Relaxed structures from a DFT study of Be on Ga's site at the As core of the 90° Shockley partial in GaAs (F-43m)

They can include metastable forms and reference structures, such as a clean host or a free molecule. Learned potentials proposed many of the starting structures, and made any amorphous part.

The defect in the dipole's cell (As288BeGa287, net moment 1 μB), relaxed in r2SCAN:
576
Lattice="19.6274 -19.6999 0.0151 21.968 19.6999 -0.0305 0 0 16.0337" pbc="T T T"
Ga 22.723 -15.989 0.009
As 15.68 -13.532 0.009
As 22.625 -13.534 0.006
Ga 18.001 -12.708 0.01
As 10.981 -10.255 0.021
As 17.972 -10.248 0.007
Ga 20.293 -9.43 0.004
As 20.331 -6.973 0.004
Ga 8.598 -6.122 0.016
Ga 15.706 -6.142 0
Ga 29.5 -6.131 0.007
As 8.506 -3.661 0.016
Ga 3.809 -2.869 0.012
Ga 18.196 -2.872 0.001
As 18.531 -0.426 0.001
Ga 1.107 0.419 0.015
As 35.444 2.824 0.003
As 21.146 2.869 -0.005
As 14.356 3.002 -0.007
Ga 23.481 3.703 -0.009
Ga 37.754 3.71 -0.013
Ga 16.644 3.752 -0.002
As 30.602 6.1 0.029
As 16.71 6.186 0.005
As 23.585 6.16 -0.003
Ga 19.006 6.991 -0.002
Ga 25.917 6.97 0.001
Ga 32.937 6.954 -0.002
As 12.131 9.417 -0.014
As 19.023 9.437 0.002
As 25.949 9.434 -0.002
Ga 14.427 10.21 0.026
Ga 21.321 10.263 -0.007
Ga 28.274 10.257 0.009
As 21.28 12.719 -0.011
As 28.248 12.724 -0.007
Ga 16.681 13.463 -0.01
Ga 23.583 13.541 -0.013
As 23.473 15.998 -0.024
Ga 18.843 16.797 -0.021
As 3.455 -0.416 0.068
Ga 7.901 0.415 0.063
Ga 30.581 3.612 0.081
As 14.398 12.646 0.067
Ga 31.806 -3.037 0.208
Ga 13.896 0.619 0.256
As 32.417 -0.644 0.721
Ga 11.634 0.615 1.317
As 34.713 -0.62 1.737
Ga 12.178 -6.057 1.945
As 12.24 -3.572 1.857
As 28.783 -0.481 1.932
Ga 24.338 0.417 1.919
As 10.969 2.934 1.898
Ga 8.703 7.021 1.946
As 16.982 -16.817 2.01
Ga 19.286 -15.983 2.013
As 19.171 -13.532 2.011
As 26.046 -13.5 1.988
Ga 14.47 -12.746 2.015
Ga 21.476 -12.71 2.008
As 14.468 -10.263 2.008
As 21.442 -10.257 2.006
As 28.306 -10.251 1.987
Ga 30.612 -9.488 1.995
Ga 9.817 -9.395 2.029
Ga 16.803 -9.434 2.013
Ga 23.745 -9.426 2.005
As 30.595 -7.062 1.991
As 16.845 -6.965 2.018
As 23.775 -6.977 2.002
As 9.829 -6.901 2.015
Ga 19.184 -6.153 2.009
Ga 26.082 -6.165 1.992
As 5.023 -3.673 2.024
As 19.318 -3.692 2.013
As 26.172 -3.712 1.988
Ga 28.491 -2.951 1.956
Ga 35.088 -3.04 2.001
Ga 21.664 -2.863 1.99
Ga 14.683 -2.817 1.98
As 21.977 -0.413 1.981
Ga 17.496 0.419 2.026
Ga 39.27 0.43 1.968
As 4.238 2.875 1.998
As 17.718 2.873 2.003
As 24.642 2.866 1.985
Ga 34.148 3.568 2.007
Ga 20.026 3.699 2.002
Ga 27.02 3.652 1.987
Ga 6.49 3.763 1.96
Ga 13.213 3.825 1.973
As 27.092 6.128 1.997
As 34.101 6.071 1.994
As 13.269 6.242 2.002
As 20.13 6.154 2.002
Ga 29.437 6.938 2.039
Ga 15.576 6.987 2.011
Ga 22.44 6.985 2.001
As 15.58 9.421 2.025
As 22.473 9.444 2
As 29.463 9.427 2.013
Ga 17.87 10.241 2.008
Ga 24.788 10.267 2
As 17.829 12.688 2.006
As 24.761 12.729 1.994
Ga 20.114 13.522 1.995
Ga 27.079 13.564 2
As 20.002 15.977 1.983
Ga 22.282 16.814 1.979
As 21.962 19.272 1.98
Ga 32.882 -6.298 2.115
Ga 7.344 -2.8 2.061
As 15.196 -0.401 2.063
Ga 4.641 0.429 2.06
As 31.706 2.766 2.134
As 32.835 -3.869 2.227
As 7.028 -0.345 2.2
Ga 31.022 0.387 2.443
As 11.759 -0.365 3.652
Ga 11.183 -2.759 3.915
As 38.073 -0.431 3.912
Ga 27.649 0.392 3.891
Ga 35.683 0.409 3.874
Ga 9.858 3.811 3.929
As 9.846 6.239 3.943
As 20.439 -16.823 4.016
Ga 22.729 -15.988 4.018
As 15.676 -13.544 4.014
As 22.619 -13.54 4.013
Ga 17.999 -12.718 4.013
Ga 24.909 -12.714 4.007
As 10.982 -10.265 4.026
As 17.973 -10.259 4.012
As 24.867 -10.271 4.007
Ga 27.163 -9.47 3.997
Ga 13.305 -9.391 4.005
Ga 20.293 -9.439 4.01
As 20.331 -6.982 4.009
As 27.16 -7.04 4.002
As 13.326 -6.901 3.983
Ga 29.471 -6.327 4.007
Ga 22.647 -6.153 4.004
Ga 15.684 -6.113 4.019
Ga 8.673 -6.011 4.026
As 29.452 -3.914 3.984
As 36.226 -3.768 4.026
As 22.766 -3.699 4.001
As 15.784 -3.645 4.028
As 8.697 -3.501 4.029
Ga 3.784 -2.881 4.017
Ga 18.17 -2.853 4.013
Ga 25.086 -2.881 3.99
As 3.447 -0.425 4.016
As 25.346 -0.426 3.97
Ga 1.125 0.423 3.993
Ga 20.876 0.418 4.015
As 28.151 2.82 4.023
As 14.289 2.879 3.961
As 21.158 2.87 4.002
As 35.414 2.854 3.994
As 7.575 2.998 3.987
Ga 16.587 3.69 4.003
Ga 23.495 3.698 3.992
Ga 37.751 3.697 3.976
As 16.683 6.142 4.013
As 23.599 6.161 3.999
Ga 32.94 6.94 4.007
Ga 12.136 7.028 4.002
Ga 18.984 6.962 4.006
Ga 25.931 6.978 3.999
As 19.011 9.414 4.007
As 12.125 9.454 4.005
As 25.971 9.451 3.999
Ga 14.436 10.198 4.038
Ga 21.309 10.249 4.005
Ga 28.301 10.294 4.009
As 21.271 12.706 3.999
As 28.306 12.781 3.998
Ga 16.684 13.482 4.017
Ga 23.573 13.529 3.996
As 23.455 15.985 3.986
Ga 18.842 16.816 3.978
As 18.519 -0.408 4.068
Ga 14.06 0.41 4.053
Ga 30.57 3.603 4.13
As 30.597 6.093 4.072
As 14.418 12.626 4.077
Ga 31.662 -3.051 4.241
Ga 8.061 0.611 4.274
As 31.149 -0.643 4.768
Ga 10.316 0.608 5.338
As 28.848 -0.627 5.76
As 34.773 -0.484 5.927
Ga 39.245 0.419 5.926
As 10.943 2.929 5.91
As 16.958 -16.825 6.015
Ga 19.27 -15.995 6.019
As 19.161 -13.54 6.021
As 26.045 -13.5 6.024
Ga 14.507 -12.705 6.018
Ga 21.468 -12.72 6.019
As 21.433 -10.265 6.018
As 28.309 -10.255 6.003
As 14.486 -10.236 6.006
Ga 30.61 -9.476 6.03
Ga 9.818 -9.399 6.029
Ga 16.817 -9.425 6.015
Ga 23.735 -9.44 6.01
As 16.857 -6.964 6.01
As 23.758 -6.992 6.013
As 30.6 -7.049 6.038
As 9.829 -6.906 6.028
Ga 19.192 -6.153 6.012
Ga 26.066 -6.202 6.011
Ga 12.176 -6.058 6.008
As 26.128 -3.757 6.011
As 5 -3.701 6.013
As 19.32 -3.697 6.009
As 12.232 -3.568 6.004
Ga 28.429 -3.033 5.986
Ga 21.66 -2.867 6.009
Ga 35.071 -2.948 6.018
Ga 7.31 -2.822 6.013
As 21.984 -0.419 6.015
Ga 4.476 0.425 6.047
Ga 24.309 0.432 5.996
As 4.234 2.883 6.01
As 17.7 2.865 6.011
As 24.623 2.878 6.008
Ga 13.233 3.726 5.971
Ga 20.021 3.687 6.004
Ga 26.982 3.689 6.002
Ga 34.232 3.684 6.037
Ga 6.499 3.763 6.018
As 20.126 6.146 6.009
As 34.154 6.149 6.011
As 13.255 6.173 5.992
As 27.08 6.153 6.014
Ga 8.709 7.01 5.965
Ga 15.556 6.964 6.018
Ga 22.439 6.973 6.004
Ga 29.423 6.966 6.049
As 15.572 9.404 6.039
As 22.471 9.432 6.006
As 29.458 9.445 6.022
Ga 17.867 10.222 6.011
Ga 24.787 10.251 6.004
As 17.836 12.668 6.01
As 24.753 12.713 5.998
Ga 20.114 13.528 6.001
Ga 27.068 13.542 5.996
As 19.999 15.986 5.988
Ga 22.282 16.823 5.988
As 21.974 19.284 5.962
Ga 32.896 -6.289 6.093
Ga 14.646 -2.788 6.056
As 6.765 -0.406 6.096
Ga 17.334 0.421 6.068
As 32.859 -3.857 6.176
As 14.935 -0.337 6.196
As 31.907 2.818 6.152
Ga 32.542 0.432 6.463
As 10.194 -0.392 7.656
Ga 10.823 -2.785 7.915
As 25.506 -0.425 7.939
Ga 27.904 0.404 7.906
Ga 35.925 0.387 7.882
Ga 9.873 3.78 7.929
As 20.432 -16.824 8.024
Ga 22.722 -15.991 8.026
As 15.679 -13.532 8.027
As 22.624 -13.536 8.023
Ga 18.001 -12.709 8.027
Ga 24.906 -12.673 8.017
As 10.982 -10.256 8.038
As 17.971 -10.249 8.024
As 24.88 -10.233 8.017
Ga 13.315 -9.419 8.015
Ga 20.291 -9.432 8.022
Ga 27.185 -9.429 8.008
As 20.328 -6.974 8.023
As 27.202 -6.985 8.02
As 13.356 -6.944 7.991
Ga 22.648 -6.152 8.021
Ga 29.507 -6.193 8.039
Ga 8.598 -6.122 8.032
Ga 15.706 -6.142 8.018
As 36.218 -3.795 8.009
As 8.507 -3.661 8.033
As 15.835 -3.685 8.015
As 22.77 -3.692 8.019
As 29.552 -3.739 8.047
Ga 3.809 -2.869 8.028
Ga 18.199 -2.872 8.021
Ga 25.095 -2.869 8.019
As 18.532 -0.426 8.018
As 38.224 -0.439 7.964
Ga 1.106 0.419 8.031
Ga 20.858 0.42 8.003
As 28.187 2.847 7.986
As 35.443 2.824 8.021
As 7.628 2.887 8
As 21.146 2.869 8.013
As 14.356 3.002 8.009
Ga 23.481 3.703 8.012
Ga 37.753 3.709 8.004
Ga 16.644 3.751 8.014
As 30.602 6.099 8.048
As 9.84 6.211 7.965
As 16.71 6.186 8.022
As 23.585 6.159 8.015
Ga 12.138 6.99 7.996
Ga 19.006 6.99 8.014
Ga 25.917 6.967 8.021
Ga 32.938 6.953 8.017
As 12.129 9.42 8.009
As 19.023 9.437 8.019
As 25.95 9.431 8.016
Ga 14.427 10.209 8.044
Ga 21.321 10.263 8.01
Ga 28.275 10.256 8.026
As 21.28 12.719 8.006
As 28.248 12.723 8.01
Ga 16.683 13.464 8.008
Ga 23.583 13.54 8.003
As 23.472 15.998 7.992
Ga 18.84 16.796 7.997
As 3.454 -0.416 8.085
Ga 7.901 0.415 8.08
Ga 30.587 3.61 8.106
As 14.4 12.646 8.088
Ga 31.864 -3.022 8.24
Ga 13.896 0.619 8.273
As 32.419 -0.628 8.75
Ga 11.635 0.615 9.333
As 34.718 -0.621 9.757
As 12.24 -3.572 9.873
As 10.969 2.935 9.915
As 16.982 -16.817 10.027
Ga 19.286 -15.983 10.03
As 19.171 -13.532 10.028
As 26.046 -13.5 10.006
Ga 14.47 -12.746 10.033
Ga 21.476 -12.71 10.025
As 14.468 -10.263 10.026
As 21.442 -10.257 10.024
As 28.306 -10.251 10.009
Ga 30.611 -9.488 10.024
Ga 9.817 -9.395 10.046
Ga 16.803 -9.434 10.031
Ga 23.744 -9.426 10.025
As 30.595 -7.062 10.039
As 16.844 -6.965 10.036
As 23.773 -6.977 10.024
As 9.829 -6.902 10.032
Ga 19.184 -6.153 10.03
Ga 26.081 -6.166 10.027
Ga 12.178 -6.057 9.962
As 5.023 -3.672 10.04
As 19.318 -3.693 10.037
As 26.17 -3.714 10.026
Ga 35.085 -3.043 10.03
Ga 21.664 -2.863 10.03
Ga 14.683 -2.817 9.997
As 28.782 -0.491 9.974
As 21.975 -0.413 10.001
Ga 17.497 0.419 10.044
Ga 24.335 0.418 9.957
Ga 39.271 0.43 9.987
As 4.238 2.875 10.015
As 17.718 2.873 10.02
As 24.642 2.867 10.006
Ga 34.147 3.567 10.027
Ga 20.026 3.699 10.02
Ga 27.02 3.651 10.025
Ga 6.49 3.762 9.978
Ga 13.213 3.825 9.989
As 27.092 6.127 10.02
As 34.101 6.071 10.012
As 13.269 6.242 10.02
As 20.13 6.154 10.019
Ga 8.703 7.021 9.965
Ga 15.576 6.987 10.027
Ga 22.439 6.985 10.019
As 15.58 9.421 10.043
As 22.473 9.444 10.017
As 29.463 9.427 10.03
Ga 17.87 10.241 10.024
Ga 24.788 10.267 10.017
As 17.83 12.688 10.024
As 24.761 12.729 10.011
Ga 20.114 13.522 10.012
Ga 27.079 13.564 10.016
As 20.002 15.976 10
Ga 22.282 16.814 9.995
As 21.963 19.272 9.998
Ga 32.882 -6.295 10.133
Ga 28.489 -2.96 10.089
Ga 7.344 -2.8 10.078
As 15.197 -0.401 10.079
Ga 4.641 0.429 10.077
Ga 29.437 6.937 10.058
As 7.028 -0.345 10.217
As 31.706 2.76 10.159
As 32.831 -3.869 10.274
Ga 31.018 0.381 10.494
As 11.759 -0.364 11.668
Ga 11.183 -2.759 11.932
As 38.073 -0.431 11.93
Ga 35.682 0.41 11.895
Ga 9.858 3.811 11.946
As 20.44 -16.822 12.033
Ga 22.729 -15.987 12.035
As 15.677 -13.544 12.031
As 22.619 -13.539 12.03
Ga 17.999 -12.717 12.031
Ga 24.909 -12.711 12.025
As 10.982 -10.265 12.043
As 17.974 -10.258 12.03
As 24.869 -10.268 12.025
Ga 27.162 -9.459 12.017
Ga 13.305 -9.391 12.022
Ga 20.294 -9.437 12.029
As 20.334 -6.981 12.028
As 27.163 -7.033 12.031
As 13.326 -6.901 12
Ga 29.46 -6.267 12.035
Ga 15.684 -6.113 12.037
Ga 22.65 -6.149 12.03
Ga 8.673 -6.011 12.043
As 36.23 -3.769 12.049
As 22.788 -3.698 12.029
As 15.781 -3.645 12.046
As 8.697 -3.5 12.045
Ga 3.784 -2.881 12.034
Ga 18.167 -2.853 12.034
As 3.448 -0.424 12.033
As 25.349 -0.434 11.991
Ga 1.125 0.424 12.011
Ga 20.876 0.419 12.037
Ga 27.662 0.365 11.962
As 14.289 2.878 11.977
As 21.158 2.87 12.02
As 35.415 2.855 12.012
As 7.575 2.997 12.005
Ga 16.587 3.69 12.02
Ga 23.494 3.698 12.014
Ga 37.751 3.698 11.994
As 16.683 6.142 12.03
As 9.846 6.239 11.961
As 23.598 6.161 12.017
Ga 32.939 6.94 12.025
Ga 12.137 7.027 12.021
Ga 18.984 6.963 12.023
Ga 25.93 6.981 12.019
As 19.012 9.414 12.024
As 12.126 9.452 12.028
As 25.971 9.453 12.017
Ga 21.309 10.249 12.021
Ga 28.301 10.295 12.026
As 21.271 12.706 12.016
As 28.306 12.782 12.014
Ga 16.682 13.481 12.035
Ga 23.573 13.53 12.012
As 23.455 15.985 12.002
Ga 18.844 16.816 11.996
Ga 25.122 -2.898 12.068
As 18.519 -0.408 12.086
Ga 14.06 0.41 12.07
As 28.156 2.802 12.051
As 30.597 6.092 12.089
Ga 14.436 10.2 12.055
As 14.417 12.626 12.096
As 29.375 -3.867 12.153
Ga 30.568 3.602 12.153
Ga 31.612 -3.059 12.279
Ga 8.06 0.61 12.291
As 31.111 -0.656 12.81
Ga 10.316 0.608 13.355
As 28.8 -0.79 13.779
As 34.763 -0.484 13.942
Ga 39.245 0.419 13.943
As 10.943 2.928 13.927
As 16.96 -16.824 14.032
Ga 19.272 -15.992 14.035
As 19.164 -13.537 14.038
As 26.045 -13.498 14.041
Ga 14.507 -12.704 14.035
Ga 21.472 -12.713 14.036
As 21.441 -10.258 14.034
As 28.309 -10.252 14.019
As 14.486 -10.235 14.023
Ga 30.607 -9.464 14.047
Ga 9.818 -9.399 14.046
Ga 16.818 -9.424 14.031
Ga 23.744 -9.422 14.027
As 16.856 -6.964 14.027
As 23.781 -6.974 14.03
As 9.829 -6.906 14.044
Ga 19.192 -6.152 14.029
Ga 12.175 -6.058 14.024
Ga 26.08 -6.129 14.027
As 5 -3.7 14.03
As 19.321 -3.697 14.026
As 26.305 -3.702 14.028
As 12.23 -3.568 14.021
Be 28.444 -3.03 13.998
Ga 21.664 -2.871 14.026
Ga 35.064 -2.949 14.034
Ga 7.31 -2.822 14.03
As 21.986 -0.421 14.033
Ga 24.315 0.427 14.016
As 4.234 2.883 14.026
As 17.699 2.866 14.028
As 24.626 2.876 14.025
Ga 13.234 3.725 13.988
Ga 20.02 3.687 14.021
Ga 26.986 3.688 14.021
Ga 6.499 3.764 14.034
As 20.125 6.147 14.026
As 34.155 6.149 14.027
As 13.256 6.17 14.009
As 27.08 6.152 14.03
Ga 8.709 7.014 13.982
Ga 15.556 6.964 14.035
Ga 22.438 6.974 14.021
As 22.47 9.433 14.023
As 29.457 9.446 14.038
Ga 17.868 10.222 14.028
Ga 24.786 10.253 14.021
As 17.837 12.667 14.026
As 24.752 12.714 14.015
Ga 20.114 13.528 14.018
Ga 27.068 13.542 14.013
As 20.003 15.986 14.005
Ga 22.284 16.823 14.005
As 21.974 19.284 13.979
As 30.591 -7.041 14.055
Ga 32.886 -6.285 14.109
Ga 14.644 -2.788 14.073
As 6.765 -0.406 14.113
Ga 4.476 0.426 14.064
Ga 17.333 0.422 14.085
Ga 34.231 3.685 14.054
Ga 29.422 6.967 14.065
As 15.573 9.404 14.055
As 32.856 -3.855 14.193
As 14.935 -0.336 14.213
As 31.909 2.818 14.168
Ga 32.525 0.425 14.475
As 10.194 -0.392 15.673
As 29.491 -3.683 15.917
Ga 10.823 -2.785 15.932
Ga 27.93 0.372 15.851
Ga 35.919 0.386 15.894
Ga 9.873 3.78 15.946
As 20.433 -16.823 16.041
Ga 24.907 -12.669 16.032
As 24.884 -10.229 16.032
Ga 13.314 -9.419 16.031
Ga 27.186 -9.417 16.021
As 27.208 -6.976 16.025
As 13.355 -6.944 16.008
Ga 22.651 -6.147 16.029
As 36.223 -3.795 16.019
As 15.833 -3.685 16.03
As 22.791 -3.692 16.025
Ga 25.13 -2.886 15.975
As 25.515 -0.431 15.954
As 38.221 -0.438 15.98
Ga 20.858 0.42 16.016
As 28.192 2.828 15.992
As 7.628 2.887 16.016
As 9.84 6.211 15.98
Ga 12.138 6.989 16.011
